Relaxed point defects in Al2GeO5 (Cmcm)

Each is one defect in a periodic cell, named by the atoms that it adds and removes. Nearby atoms may have rearranged, and its site needn't be the most stable one. Unless it was free, the lattice is the bulk crystal's, which may come from another functional.

Ge in place of one O atom (Al24Ge13O59, charge -4), loosely relaxed in r2SCAN:
96
Lattice="-3.5799 9.3388 0 -3.5799 0 -9.4287 -8.9498 -4.6694 0" pbc="T T T"
Al -8.923 5.914 -8.998
Al -7.132 1.247 -8.86
Al -12.525 -3.341 -8.755
Al -14.33 1.28 -8.775
Al -10.808 1.258 -8.801
Al -12.533 5.957 -8.843
O -10.742 6.361 -8.82
O -8.999 1.686 -8.73
O -10.717 -2.948 -8.6
O -7.164 6.261 -8.554
O -12.554 1.628 -8.479
O -5.361 1.613 -8.526
O -7.214 -0.513 -8.403
O -12.516 4.198 -8.364
O -5.383 4.179 -8.378
O -7.118 8.887 -8.355
O -10.64 -0.46 -8.28
O -9.074 4.181 -8.341
O -7.21 2.284 -7.156
O -8.892 -2.383 -7.122
Ge -7.123 -1.761 -7.132
O -10.72 2.316 -7.087
Ge -12.546 2.923 -7.067
Ge -5.427 2.938 -7.113
O -8.974 6.931 -7.121
Ge -7.214 7.6 -7.115
Ge -10.723 -1.73 -7.002
O -3.609 2.37 -7.004
Ge -8.945 2.961 -7.048
O -5.411 7.019 -7.03
O -7.033 -0.481 -5.852
O -5.667 4.327 -5.944
O -3.757 -0.476 -5.847
O -10.575 -0.407 -5.779
O -12.483 4.226 -5.848
O -8.79 4.21 -5.758
O -10.738 -3.069 -5.663
O -8.901 1.725 -5.567
O -10.699 6.33 -5.574
O -12.535 1.615 -5.526
O -5.496 1.796 -5.52
Al -8.931 -3.358 -5.406
Al -7.202 1.211 -5.365
Al -3.618 1.233 -5.372
Al -10.707 1.378 -5.35
O -7.231 6.473 -5.447
Al -8.958 5.95 -5.315
Al -5.419 6.119 -5.301
O -8.804 -1.756 -4.359
O -10.763 2.988 -4.386
Al -5.783 3.586 -4.36
O -5.32 7.702 -4.297
Al -7.121 -1.255 -4.196
Al -12.534 3.491 -4.142
Al -9.074 3.453 -4.083
Al -7.102 7.977 -4.125
O -5.425 -1.76 -4.016
Al -10.327 -1.011 -4.033
O -7.314 2.907 -3.838
Ge -3.603 3.293 -3.764
O -3.687 0.372 -3.717
O -7.248 0.471 -3.655
O -10.293 0.698 -3.658
O -12.576 5.247 -3.72
O -5.751 5.262 -3.714
O -9.056 5.184 -3.618
Ge -4.3 5.218 -2.566
O -12.122 3.123 -2.378
Ge -8.917 6.492 -2.351
O -7.235 7.184 -2.369
Ge -8.869 -3.007 -2.344
O -7.239 -2.19 -2.342
O -10.264 -1.925 -2.328
Ge -3.789 1.549 -2.347
Ge -10.945 1.719 -2.309
Ge -7.332 1.688 -2.282
O -9.159 2.546 -2.315
O -5.552 1.999 -1.957
O -3.392 0.378 -1.082
O -5.318 4.861 -1.114
O -9.076 5.182 -1.091
O -8.982 -4.12 -1.006
O -7.473 0.407 -1.024
O -10.645 0.483 -1.035
O -5.428 -1.724 -0.706
Al -3.453 -1.399 -0.66
O -7.331 2.866 -0.661
Al -1.723 3.401 -0.594
Al -9.07 3.458 -0.599
Al -3.583 8.136 -0.611
Al -7.206 -1.29 -0.467
O -3.512 2.823 -0.517
Al -5.4 3.182 -0.477
O -5.264 7.512 -0.53
O -10.772 2.865 -0.401
O -8.927 -1.759 -0.325

Ge in place of one O atom (Al24Ge13O59, charge +3, atomic moments summing to 0.7 μB), loosely relaxed in r2SCAN:
96
Lattice="-3.5799 9.3388 0 -3.5799 0 -9.4287 -8.9498 -4.6694 0" pbc="T T T"
Al -12.536 -3.354 -8.866
Al -7.124 1.261 -8.873
Al -14.343 1.378 -8.905
Al -8.937 5.94 -8.861
Al -10.736 1.315 -8.814
O -5.372 1.845 -8.795
Al -12.531 5.944 -8.788
O -12.541 1.781 -8.689
O -8.896 1.769 -8.684
O -10.721 6.431 -8.702
O -7.187 6.492 -8.698
O -10.758 -2.896 -8.631
O -7.12 -0.455 -8.362
O -10.731 -0.435 -8.362
O -5.406 4.315 -8.421
O -12.544 4.225 -8.296
O -8.866 4.206 -8.339
O -7.237 8.942 -8.283
Ge -5.401 3.045 -7.244
O -8.916 -2.377 -7.084
Ge -10.7 -1.71 -7.096
Ge -7.155 -1.709 -7.092
O -10.728 2.292 -7.093
Ge -12.532 2.934 -7.05
Ge -8.936 2.92 -7.077
O -5.398 6.964 -7.053
Ge -7.153 7.658 -7.053
O -7.044 2.22 -6.99
O -3.711 2.281 -7.045
O -8.94 6.977 -7.021
O -10.744 -0.472 -5.812
O -7.213 -0.464 -5.789
O -5.402 4.056 -5.779
O -12.523 4.179 -5.76
O -8.938 4.178 -5.797
O -10.738 -2.95 -5.554
O -3.503 -0.438 -5.6
O -12.531 1.701 -5.505
O -8.956 1.737 -5.487
Al -3.547 1.375 -5.435
Al -5.319 5.832 -5.367
Al -8.978 5.897 -5.39
O -10.746 6.41 -5.43
O -7.147 6.359 -5.448
Al -8.972 -3.422 -5.316
Al -10.742 1.276 -5.336
Al -7.21 1.272 -5.306
O -5.348 1.439 -4.983
Al -7.271 -1.407 -4.231
Al -7.077 7.712 -4.222
O -5.375 -1.599 -4.099
Al -10.725 -1.238 -4.15
O -3.542 2.852 -4.084
Al -5.376 3.347 -4.078
Al -12.523 3.406 -4.103
Al -8.982 3.433 -4.128
O -8.992 -1.785 -4.044
O -10.746 2.929 -4.004
O -7.205 2.885 -3.972
O -5.338 7.574 -3.933
O -10.73 0.484 -3.67
O -5.328 5.107 -3.67
O -8.962 5.206 -3.673
O -7.187 0.412 -3.576
O -12.578 5.142 -3.629
Ge -5.244 0.243 -3.372
Ge -8.931 -2.947 -2.351
O -7.137 -2.274 -2.439
O -10.674 -2.195 -2.362
Ge -10.76 1.748 -2.393
O -12.51 2.396 -2.356
O -5.423 2.437 -2.357
Ge -5.328 6.369 -2.364
O -7.203 7.006 -2.444
Ge -3.461 1.764 -2.319
Ge -7.265 1.863 -2.277
O -9.003 2.469 -2.334
Ge -8.974 6.339 -2.287
O -8.935 -4.195 -1.059
O -3.493 0.433 -1.089
O -10.721 0.513 -1.115
O -7.136 0.528 -1.076
O -5.372 5.122 -1.085
O -8.992 5.122 -1.021
O -5.372 -1.746 -0.754
O -3.567 2.932 -0.794
O -5.383 7.571 -0.786
O -8.902 -1.727 -0.745
O -10.768 2.948 -0.672
O -7.176 2.961 -0.684
Al -3.563 -1.303 -0.569
Al -7.15 -1.217 -0.587
Al -5.353 3.399 -0.568
Al -1.758 3.456 -0.646
Al -8.993 3.403 -0.501
Al -3.605 8.079 -0.55

Ge in place of one O atom (Al24Ge13O59, charge +1, atomic moments summing to 0.6 μB), loosely relaxed in r2SCAN:
96
Lattice="-3.5799 9.3388 0 -3.5799 0 -9.4287 -8.9498 -4.6694 0" pbc="T T T"
Al -12.541 -3.359 -8.874
Al -7.16 1.193 -8.86
Al -14.35 1.307 -8.87
Al -10.763 1.327 -8.868
O -8.922 1.742 -8.764
Al -12.551 5.936 -8.821
Al -8.906 5.928 -8.841
O -10.758 -2.905 -8.684
O -12.581 1.746 -8.658
O -5.392 1.775 -8.734
O -10.722 6.372 -8.669
O -7.156 6.465 -8.693
O -10.732 -0.426 -8.396
O -8.891 4.193 -8.366
O -5.405 4.229 -8.388
O -7.145 -0.505 -8.258
O -12.581 4.214 -8.314
O -7.191 8.925 -8.305
O -8.973 -2.391 -7.088
Ge -10.718 -1.687 -7.137
O -7.161 2.236 -7.079
O -10.74 2.295 -7.115
O -3.599 2.327 -7.102
Ge -12.547 2.94 -7.058
Ge -8.948 2.923 -7.102
Ge -5.427 2.958 -7.127
Ge -7.157 -1.769 -6.996
O -8.922 6.957 -7.039
O -5.409 6.991 -7.036
Ge -7.17 7.668 -7.03
O -5.44 4.207 -5.851
O -10.689 -0.446 -5.848
O -12.581 4.186 -5.76
O -8.97 4.193 -5.834
O -7.142 -0.477 -5.75
O -3.58 -0.408 -5.649
Al -3.58 1.389 -5.474
O -12.536 1.726 -5.499
O -8.978 1.732 -5.499
O -10.773 6.332 -5.542
O -10.752 -2.902 -5.413
O -5.358 1.743 -5.414
Al -5.352 5.929 -5.361
O -7.148 6.413 -5.42
Al -8.968 -3.412 -5.304
Al -10.753 1.291 -5.337
Al -7.179 1.285 -5.306
Al -8.987 5.906 -5.308
Al -10.644 -1.231 -4.212
Al -8.987 3.356 -4.196
Al -5.475 3.443 -4.182
Al -7.179 7.826 -4.171
O -5.43 -1.915 -4.103
Al -7.148 -1.259 -4.116
O -7.227 2.894 -4.135
O -3.577 3.045 -4.139
Al -12.548 3.403 -4.099
O -8.891 -1.77 -4.038
O -10.765 2.902 -4.018
O -5.379 7.616 -3.918
O -10.711 0.477 -3.677
O -5.332 5.16 -3.697
O -7.174 0.487 -3.632
O -12.531 5.148 -3.624
O -9.018 5.053 -3.649
Ge -4.469 0.124 -2.61
Ge -3.52 2.168 -2.492
Ge -8.922 -2.933 -2.355
O -10.65 -2.098 -2.412
Ge -10.742 1.737 -2.387
Ge -7.198 1.78 -2.371
O -12.522 2.386 -2.368
O -8.955 2.423 -2.369
O -5.574 2.737 -2.391
Ge -8.968 6.281 -2.359
Ge -5.355 6.37 -2.367
O -7.191 6.852 -2.393
O -7.132 -2.266 -2.337
O -8.978 -4.202 -1.074
O -10.73 0.489 -1.099
O -7.178 0.496 -1.1
O -5.334 5.133 -1.075
O -3.489 0.235 -1.011
O -9.006 5.1 -1.04
O -3.577 2.955 -0.813
O -8.928 -1.751 -0.717
O -5.348 -1.797 -0.682
O -10.759 2.926 -0.723
O -5.364 7.536 -0.715
Al -7.131 -1.253 -0.6
O -7.221 2.912 -0.604
Al -5.431 3.411 -0.595
Al -1.752 3.437 -0.602
Al -8.989 3.383 -0.531
Al -3.593 8.061 -0.55
Al -3.547 -1.439 -0.4

Ge in place of one O atom (Al24Ge13O59, charge +5, atomic moments summing to 0.8 μB), loosely relaxed in r2SCAN:
96
Lattice="-3.5799 9.3388 0 -3.5799 0 -9.4287 -8.9498 -4.6694 0" pbc="T T T"
Al -8.903 5.951 -8.862
Al -12.503 -3.348 -8.828
Al -14.34 1.321 -8.841
Al -10.742 1.282 -8.814
O -8.947 1.764 -8.761
O -10.752 6.515 -8.834
O -10.627 -2.868 -8.722
O -7.135 -0.341 -8.654
Al -7.145 1.43 -8.652
O -12.527 1.724 -8.698
Al -12.475 5.831 -8.69
O -5.356 1.772 -8.632
O -7.166 6.485 -8.615
O -10.642 -0.446 -8.39
O -5.414 4.245 -8.353
O -12.469 4.142 -8.293
O -9.005 4.216 -8.342
O -7.143 8.954 -8.229
Ge -7.129 -1.574 -7.263
O -8.822 -2.358 -7.09
O -12.478 -2.306 -7.131
Ge -10.64 -1.689 -7.089
O -10.713 2.228 -7.086
Ge -8.999 2.944 -7.071
Ge -5.352 2.999 -7.092
O -9.004 7.01 -7.093
O -7.186 2.333 -7.039
Ge -12.51 2.895 -7.007
O -5.382 6.984 -6.992
Ge -7.144 7.668 -6.997
O -7.151 -0.398 -5.912
O -10.691 -0.467 -5.797
O -12.441 4.195 -5.764
O -8.979 4.174 -5.805
O -5.384 4.203 -5.787
O -10.666 -2.943 -5.568
Al -3.523 1.373 -5.554
O -3.566 -0.397 -5.533
O -12.505 1.717 -5.482
O -5.347 1.759 -5.474
O -8.937 1.748 -5.402
Al -9 5.865 -5.432
O -7.239 6.461 -5.407
Al -8.886 -3.418 -5.281
Al -10.729 1.27 -5.279
Al -7.154 1.324 -5.338
Al -5.322 5.933 -5.303
O -10.683 6.478 -5.316
Al -7.222 -1.321 -4.301
Al -10.656 -1.267 -4.162
Al -9.007 3.389 -4.16
Al -5.37 3.369 -4.169
O -3.511 2.645 -4.055
Al -12.507 3.402 -4.104
Al -7.083 7.825 -4.105
O -8.931 -1.756 -3.979
O -10.75 2.892 -3.997
O -7.174 2.93 -3.962
O -5.333 7.531 -3.977
O -5.35 -1.472 -3.735
O -5.242 5.078 -3.655
O -8.959 5.166 -3.702
O -10.793 0.431 -3.634
O -7.096 0.456 -3.628
O -12.595 5.136 -3.615
Ge -5.505 -0.114 -2.394
Ge -10.78 1.702 -2.364
Ge -7.276 1.905 -2.372
O -12.496 2.403 -2.356
O -9.02 2.426 -2.351
O -5.324 2.475 -2.371
Ge -5.258 6.313 -2.363
O -7.126 6.858 -2.387
Ge -8.92 -2.974 -2.333
O -7.147 -2.34 -2.302
O -10.687 -2.189 -2.331
Ge -3.487 1.956 -2.336
Ge -8.966 6.263 -2.339
O -3.49 0.144 -2.216
O -7.076 0.458 -1.181
O -10.784 0.472 -1.067
O -5.23 5.093 -1.06
O -8.958 -4.195 -1.018
O -5.323 -1.459 -1.035
O -8.958 5.16 -0.977
O -7.187 2.927 -0.775
O -5.311 7.569 -0.771
O -8.933 -1.754 -0.672
Al -3.465 -1.396 -0.722
O -3.544 2.738 -0.667
O -10.754 2.919 -0.657
Al -7.19 -1.356 -0.52
Al -9 3.375 -0.518
Al -5.4 3.387 -0.543
Al -1.722 3.439 -0.55
Al -3.556 8.085 -0.509

Ge in place of one O atom (Al24Ge13O59, charge -1, atomic moments summing to 0.7 μB), loosely relaxed in r2SCAN:
96
Lattice="-3.5799 9.3388 0 -3.5799 0 -9.4287 -8.9498 -4.6694 0" pbc="T T T"
Al -12.519 -3.458 -9.17
O -10.703 -2.968 -9.102
O -5.39 1.73 -9.07
Al -14.365 1.333 -8.903
Al -10.697 1.341 -8.902
Al -12.556 5.912 -8.88
O -7.207 6.447 -8.852
Al -7.1 1.244 -8.789
Al -8.96 5.94 -8.832
O -8.871 1.819 -8.686
O -12.536 1.656 -8.594
O -10.755 6.391 -8.625
O -10.378 -0.363 -8.471
O -12.572 4.167 -8.367
O -5.699 4.304 -8.444
O -7.194 8.854 -8.442
O -7.119 -0.502 -8.331
O -8.901 4.219 -8.339
O -9.037 -2.438 -7.087
Ge -7.168 -1.785 -7.067
Ge -10.602 -1.413 -7.092
Ge -3.576 2.102 -7.066
O -7.065 2.221 -7.058
O -10.698 2.305 -7.064
Ge -12.547 2.878 -7.089
Ge -8.909 2.952 -7.064
Ge -5.493 3.265 -7.057
O -8.887 6.948 -7.07
O -5.459 6.949 -7.092
Ge -7.169 7.708 -7.068
O -7.148 -0.499 -5.79
O -12.599 4.153 -5.817
O -8.881 4.23 -5.795
O -3.578 -0.483 -5.699
O -10.412 -0.365 -5.705
O -5.708 4.29 -5.661
O -10.763 6.369 -5.566
O -12.542 1.663 -5.547
O -8.875 1.817 -5.433
Al -8.996 -3.43 -5.34
Al -7.117 1.232 -5.299
Al -10.703 1.337 -5.261
Al -8.953 5.969 -5.295
O -7.173 6.45 -5.316
Al -5.397 5.988 -5.217
O -10.727 -2.963 -5.078
Al -3.594 1.203 -4.966
O -5.414 1.711 -5.026
Al -10.711 -1.327 -4.107
Al -7.159 -1.242 -4.097
O -10.746 2.879 -4.064
Al -12.509 3.413 -4.13
Al -8.952 3.419 -4.137
Al -5.413 3.354 -4.06
Al -7.163 7.979 -4.099
O -5.407 -1.748 -4.011
O -5.315 7.571 -3.976
O -8.899 -1.729 -3.941
O -3.593 2.914 -3.9
O -7.208 3.037 -3.791
O -12.352 5.132 -3.705
O -9.088 5.143 -3.653
O -10.808 0.449 -3.631
O -7.295 0.481 -3.637
O -5.224 5.119 -3.589
O -3.567 0.341 -3.435
Ge -8.925 -2.939 -2.44
O -10.717 -2.321 -2.372
O -7.131 -2.28 -2.378
Ge -10.729 1.685 -2.355
Ge -7.195 1.74 -2.367
Ge -8.945 6.386 -2.367
O -7.152 6.993 -2.45
Ge -3.592 1.759 -2.282
O -12.494 2.368 -2.336
O -9 2.416 -2.341
O -5.415 2.363 -2.288
Ge -5.366 6.378 -2.339
O -8.958 -4.325 -1.269
O -10.604 0.451 -1.09
O -7.221 0.468 -1.109
O -8.801 5.11 -1.111
O -5.496 5.137 -1.051
O -3.701 0.506 -1.005
O -3.6 3.052 -0.883
O -8.93 -1.745 -0.8
O -5.297 -1.741 -0.829
O -5.42 7.604 -0.804
O -10.72 2.905 -0.689
Al -7.11 -1.312 -0.635
Al -3.582 -1.227 -0.606
O -7.186 2.889 -0.642
Al -8.955 3.409 -0.609
Al -5.371 3.399 -0.576
Al -1.801 3.359 -0.619
Al -3.594 7.984 -0.618

Ge in place of one O atom (Al24Ge13O59, charge -3, atomic moments summing to 0.7 μB), loosely relaxed in r2SCAN:
96
Lattice="-3.5799 9.3388 0 -3.5799 0 -9.4287 -8.9498 -4.6694 0" pbc="T T T"
Al -7.136 1.278 -8.853
Al -8.975 5.958 -8.936
Al -12.494 -3.406 -8.837
Al -14.317 1.269 -8.836
Al -10.814 1.275 -8.79
Al -12.539 5.967 -8.827
O -8.992 1.705 -8.66
O -7.144 6.333 -8.695
O -10.782 6.382 -8.707
O -10.718 -2.941 -8.616
O -5.326 1.625 -8.601
O -12.564 1.638 -8.483
O -5.3 4.171 -8.462
O -7.233 -0.473 -8.399
O -7.08 8.861 -8.363
O -10.695 -0.463 -8.296
O -12.559 4.224 -8.325
O -8.991 4.21 -8.293
Ge -5.373 2.944 -7.182
O -8.977 6.962 -7.173
O -8.935 -2.378 -7.052
Ge -7.146 -1.743 -7.142
O -7.144 2.294 -7.137
Ge -12.553 2.932 -7.057
Ge -8.931 2.935 -7.05
Ge -7.211 7.614 -7.104
Ge -10.717 -1.714 -7.006
O -10.752 2.331 -7.035
O -3.574 2.341 -7.022
O -5.398 7.009 -7.046
O -5.57 4.342 -6.026
O -7.052 -0.475 -5.849
O -10.594 -0.403 -5.781
O -3.706 -0.444 -5.833
O -12.493 4.209 -5.808
O -8.824 4.204 -5.758
O -8.901 1.676 -5.637
O -7.248 6.466 -5.59
O -10.756 -2.936 -5.478
O -5.42 1.833 -5.498
O -10.692 6.362 -5.548
Al -3.611 1.256 -5.389
O -12.534 1.675 -5.396
Al -8.917 -3.387 -5.328
Al -7.176 1.232 -5.345
Al -10.683 1.36 -5.324
Al -8.95 5.956 -5.325
Al -5.475 6.102 -5.337
Al -5.789 3.548 -4.476
O -5.374 7.657 -4.273
O -8.799 -1.8 -4.225
Al -7.095 -1.295 -4.21
O -10.685 2.95 -4.218
O -5.372 -1.749 -4.057
Al -10.4 -1.114 -4.093
Al -12.549 3.372 -4.144
Al -8.99 3.493 -4.099
Al -7.116 8.077 -4.097
O -7.296 2.788 -4.008
O -6.136 5.189 -3.82
O -7.177 0.419 -3.653
O -3.646 0.511 -3.713
O -12.481 5.136 -3.668
O -10.23 0.634 -3.648
Ge -3.686 3.601 -3.586
O -9.015 5.2 -3.617
Ge -4.823 5.461 -2.569
O -12.251 2.685 -2.376
O -7.235 7.259 -2.36
Ge -8.85 -3.033 -2.328
O -10.422 -2.168 -2.349
O -7.169 -2.234 -2.348
Ge -7.263 1.616 -2.309
Ge -3.749 1.7 -2.341
Ge -10.678 1.783 -2.339
O -8.962 2.551 -2.308
Ge -8.887 6.493 -2.343
O -5.565 2.057 -1.934
O -8.859 -4.254 -1.052
O -10.732 0.472 -1.12
O -3.442 0.458 -1.097
O -5.599 4.91 -1.051
O -8.971 5.186 -1.077
O -7.47 0.399 -1.022
O -5.408 -1.714 -0.675
Al -3.487 -1.308 -0.661
Al -1.751 3.369 -0.663
Al -3.585 8 -0.588
O -8.911 -1.834 -0.504
Al -7.186 -1.301 -0.492
O -7.29 2.844 -0.506
O -10.677 2.866 -0.541
O -3.556 2.875 -0.49
Al -8.969 3.478 -0.543
O -5.33 7.545 -0.512
Al -5.441 3.221 -0.429

Ge in place of one Al atom (Al23Ge13O60, charge +1), loosely relaxed in r2SCAN:
96
Lattice="-3.5799 9.3388 0 -3.5799 0 -9.4287 -8.9498 -4.6694 0" pbc="T T T"
Ge -12.53 -3.383 -8.862
Al -7.191 1.264 -8.853
Al -12.5 5.932 -8.858
Al -14.312 1.276 -8.842
Al -10.745 1.278 -8.848
Al -8.946 5.941 -8.845
O -10.741 -2.941 -8.713
O -12.531 1.745 -8.692
O -8.96 1.747 -8.696
O -5.369 1.726 -8.701
O -10.73 6.417 -8.695
O -7.155 6.44 -8.7
O -10.729 -0.476 -8.362
O -7.159 -0.469 -8.359
O -12.532 4.201 -8.359
O -8.942 4.203 -8.353
O -5.386 4.194 -8.357
O -7.153 8.868 -8.371
O -12.526 -2.382 -7.116
O -8.957 -2.391 -7.094
Ge -10.719 -1.702 -7.054
Ge -7.157 -1.727 -7.075
O -10.741 2.282 -7.07
O -7.154 2.278 -7.091
Ge -12.526 2.941 -7.074
Ge -8.953 2.943 -7.072
O -5.37 6.95 -7.07
O -8.945 6.954 -7.072
Ge -5.391 2.964 -7.05
Ge -7.158 7.589 -7.049
O -7.161 -0.461 -5.797
O -3.583 -0.46 -5.801
O -10.747 -0.448 -5.786
O -12.536 4.206 -5.797
O -8.944 4.207 -5.793
O -5.357 4.217 -5.78
O -10.745 -2.907 -5.464
O -8.943 1.757 -5.453
O -5.359 1.759 -5.467
O -10.746 6.427 -5.457
O -12.528 1.76 -5.44
O -7.161 6.424 -5.442
Al -8.952 -3.4 -5.311
Al -10.736 1.295 -5.291
Al -7.157 1.279 -5.296
Al -3.577 1.272 -5.28
Al -8.957 5.942 -5.296
Al -5.364 5.957 -5.282
Al -10.744 -1.264 -4.132
Al -7.156 -1.27 -4.143
Al -12.53 3.382 -4.144
Al -8.944 3.392 -4.136
Al -5.366 3.397 -4.12
Al -7.161 8.056 -4.13
O -8.953 -1.752 -3.988
O -5.375 -1.757 -3.978
O -10.738 2.915 -3.986
O -7.152 2.913 -3.989
O -3.574 2.908 -3.98
O -5.371 7.581 -3.985
O -10.734 0.467 -3.636
O -7.15 0.464 -3.641
O -3.571 0.457 -3.638
O -12.535 5.126 -3.645
O -8.961 5.132 -3.642
O -5.367 5.132 -3.633
Ge -8.951 -2.933 -2.4
Ge -10.73 1.731 -2.362
Ge -7.158 1.729 -2.361
Ge -3.584 1.72 -2.355
O -12.528 2.387 -2.354
O -8.945 2.389 -2.363
O -5.366 2.386 -2.357
Ge -8.947 6.39 -2.361
Ge -5.372 6.391 -2.355
O -7.16 7.053 -2.356
O -10.73 -2.274 -2.344
O -7.174 -2.278 -2.344
O -8.954 -4.215 -1.093
O -10.732 0.468 -1.075
O -7.175 0.462 -1.08
O -3.585 0.454 -1.079
O -8.945 5.126 -1.082
O -5.359 5.131 -1.072
O -8.953 -1.773 -0.681
O -5.368 -1.767 -0.725
O -10.735 2.918 -0.737
O -7.159 2.912 -0.734
O -3.58 2.9 -0.721
O -5.367 7.586 -0.734
Al -7.139 -1.264 -0.599
Al -3.576 -1.287 -0.586
Al -8.945 3.385 -0.588
Al -5.373 3.389 -0.58
Al -1.814 3.41 -0.596
Al -3.577 8.01 -0.604

Ge in place of one Al atom (Al23Ge13O60, charge -1), loosely relaxed in r2SCAN:
96
Lattice="-3.5799 9.3388 0 -3.5799 0 -9.4287 -8.9498 -4.6694 0" pbc="T T T"
O -7.156 6.348 -9.105
Ge -12.537 -3.347 -8.914
Al -14.327 1.291 -8.861
Al -10.739 1.272 -8.88
O -12.491 1.758 -8.865
Al -12.487 5.923 -8.896
Al -8.928 5.944 -8.858
O -10.748 6.436 -8.865
Al -7.196 1.249 -8.825
O -10.718 -2.923 -8.69
O -8.96 1.741 -8.675
O -5.398 1.757 -8.725
O -10.714 -0.471 -8.363
O -12.489 4.196 -8.367
O -8.95 4.19 -8.362
O -5.415 4.204 -8.359
O -7.163 8.959 -8.417
O -7.163 -0.483 -8.347
O -8.924 -2.429 -7.09
O -12.539 -2.342 -7.115
Ge -10.721 -1.714 -7.062
Ge -7.17 -1.744 -7.071
O -14.109 2.087 -7.071
O -10.762 2.246 -7.071
O -7.149 2.276 -7.085
Ge -12.507 2.925 -7.089
Ge -8.957 2.939 -7.07
O -9.151 6.746 -7.059
Ge -5.387 2.986 -7.046
Ge -7.161 7.649 -7.018
O -7.173 -0.47 -5.797
O -10.731 -0.448 -5.792
O -12.507 4.183 -5.807
O -8.943 4.192 -5.784
O -5.375 4.223 -5.767
O -3.616 -0.391 -5.711
O -10.735 -2.906 -5.487
O -8.94 1.745 -5.472
O -5.365 1.774 -5.447
Al -8.948 -3.429 -5.312
Al -10.736 1.297 -5.263
Al -7.155 1.275 -5.301
O -12.496 1.754 -5.276
Al -8.956 5.939 -5.281
Al -5.374 5.971 -5.256
O -10.781 6.436 -5.273
Al -3.578 1.296 -5.222
O -7.176 6.375 -5.08
Al -7.181 -1.293 -4.139
Al -10.748 -1.242 -4.128
Al -12.516 3.339 -4.14
Al -8.936 3.407 -4.117
Al -5.356 3.416 -4.114
Al -7.172 8.026 -4.109
O -8.991 -1.734 -3.964
O -10.701 2.925 -3.979
O -7.146 2.928 -3.993
O -3.557 2.911 -4.001
O -5.413 -1.695 -3.892
O -5.359 7.618 -3.935
O -7.18 0.467 -3.653
O -12.588 5.106 -3.669
O -10.691 0.47 -3.625
O -3.545 0.467 -3.578
O -9.037 5.127 -3.62
O -5.282 5.126 -3.603
Ge -8.966 -2.952 -2.438
Ge -7.146 1.732 -2.376
O -12.5 2.382 -2.383
O -8.916 2.388 -2.382
O -5.353 2.389 -2.385
Ge -8.963 6.406 -2.37
Ge -5.37 6.423 -2.356
O -10.733 -2.266 -2.314
O -7.219 -2.273 -2.323
Ge -10.717 1.745 -2.348
Ge -3.579 1.718 -2.316
O -7.181 7.05 -2.336
O -8.943 -4.199 -1.145
O -10.623 0.453 -1.102
O -7.117 0.457 -1.103
O -8.978 5.122 -1.1
O -5.459 5.14 -1.097
O -3.627 0.462 -1.04
O -7.124 2.918 -0.771
O -10.706 2.963 -0.792
O -5.378 7.66 -0.815
O -5.401 -1.753 -0.745
O -3.595 2.934 -0.74
O -8.954 -1.753 -0.626
Al -7.148 -1.261 -0.608
Al -3.587 -1.315 -0.593
Al -8.924 3.369 -0.6
Al -5.374 3.43 -0.606
Al -1.814 3.424 -0.589
Al -3.573 7.985 -0.601

Ge in place of one Al atom (Al23Ge13O60, charge -2, atomic moments summing to 0.9 μB), loosely relaxed in r2SCAN:
96
Lattice="-3.5799 9.3388 0 -3.5799 0 -9.4287 -8.9498 -4.6694 0" pbc="T T T"
O -7.169 6.361 -9.102
Ge -12.535 -3.331 -8.95
O -5.4 1.742 -8.951
O -10.712 -2.927 -8.899
Al -14.339 1.294 -8.868
Al -10.734 1.278 -8.902
O -12.497 1.753 -8.851
Al -12.496 5.919 -8.917
Al -8.936 5.938 -8.854
O -10.75 6.435 -8.879
Al -7.179 1.243 -8.835
O -8.952 1.749 -8.715
O -10.688 -0.453 -8.378
O -12.508 4.195 -8.368
O -8.944 4.186 -8.359
O -5.438 4.22 -8.376
O -7.164 8.978 -8.426
O -7.15 -0.49 -8.345
O -8.923 -2.469 -7.092
O -12.515 -2.388 -7.12
Ge -7.174 -1.758 -7.071
Ge -10.719 -1.682 -7.054
O -14.122 2.095 -7.068
O -10.752 2.245 -7.072
O -7.166 2.226 -7.082
Ge -12.508 2.919 -7.089
Ge -8.952 2.929 -7.071
O -9.163 6.72 -7.061
Ge -5.386 3.018 -7.037
Ge -7.163 7.68 -7.021
O -7.166 -0.476 -5.798
O -10.72 -0.432 -5.771
O -12.513 4.183 -5.809
O -8.94 4.19 -5.787
O -3.593 -0.371 -5.705
O -5.396 4.242 -5.743
O -8.939 1.749 -5.429
Al -8.958 -3.43 -5.295
O -10.726 -2.892 -5.305
Al -7.143 1.268 -5.287
O -12.493 1.756 -5.286
Al -8.957 5.941 -5.285
O -10.784 6.436 -5.265
Al -10.731 1.298 -5.242
Al -3.578 1.31 -5.18
O -5.371 1.77 -5.249
Al -5.378 5.98 -5.239
O -7.178 6.382 -5.083
Al -10.74 -1.275 -4.117
Al -7.172 -1.295 -4.131
Al -12.512 3.347 -4.138
Al -8.945 3.404 -4.117
Al -5.371 3.392 -4.103
Al -7.165 8.035 -4.108
O -10.706 2.923 -3.977
O -3.568 2.939 -3.951
O -7.173 2.955 -3.953
O -8.964 -1.709 -3.931
O -5.402 -1.689 -3.906
O -5.35 7.616 -3.948
O -12.543 5.104 -3.66
O -10.702 0.46 -3.615
O -7.213 0.461 -3.647
O -3.54 0.458 -3.552
O -9.045 5.128 -3.63
O -5.284 5.124 -3.593
Ge -8.954 -2.939 -2.432
Ge -7.157 1.728 -2.378
O -12.503 2.381 -2.381
O -8.932 2.383 -2.365
O -5.377 2.382 -2.364
Ge -8.952 6.405 -2.376
Ge -5.369 6.416 -2.35
O -7.169 7.049 -2.354
O -10.731 -2.278 -2.33
O -7.19 -2.284 -2.339
Ge -10.724 1.733 -2.343
Ge -3.585 1.732 -2.313
O -8.93 -4.211 -1.17
O -10.634 0.45 -1.099
O -7.127 0.449 -1.113
O -8.921 5.108 -1.119
O -5.47 5.136 -1.089
O -3.671 0.462 -1.046
O -5.373 -1.742 -0.774
O -10.711 2.961 -0.779
O -3.61 2.965 -0.779
O -5.379 7.669 -0.826
O -8.946 -1.724 -0.683
O -7.14 2.91 -0.748
Al -7.132 -1.286 -0.609
Al -3.583 -1.306 -0.602
Al -8.93 3.366 -0.6
Al -5.384 3.414 -0.604
Al -1.818 3.398 -0.597
Al -3.576 7.999 -0.603
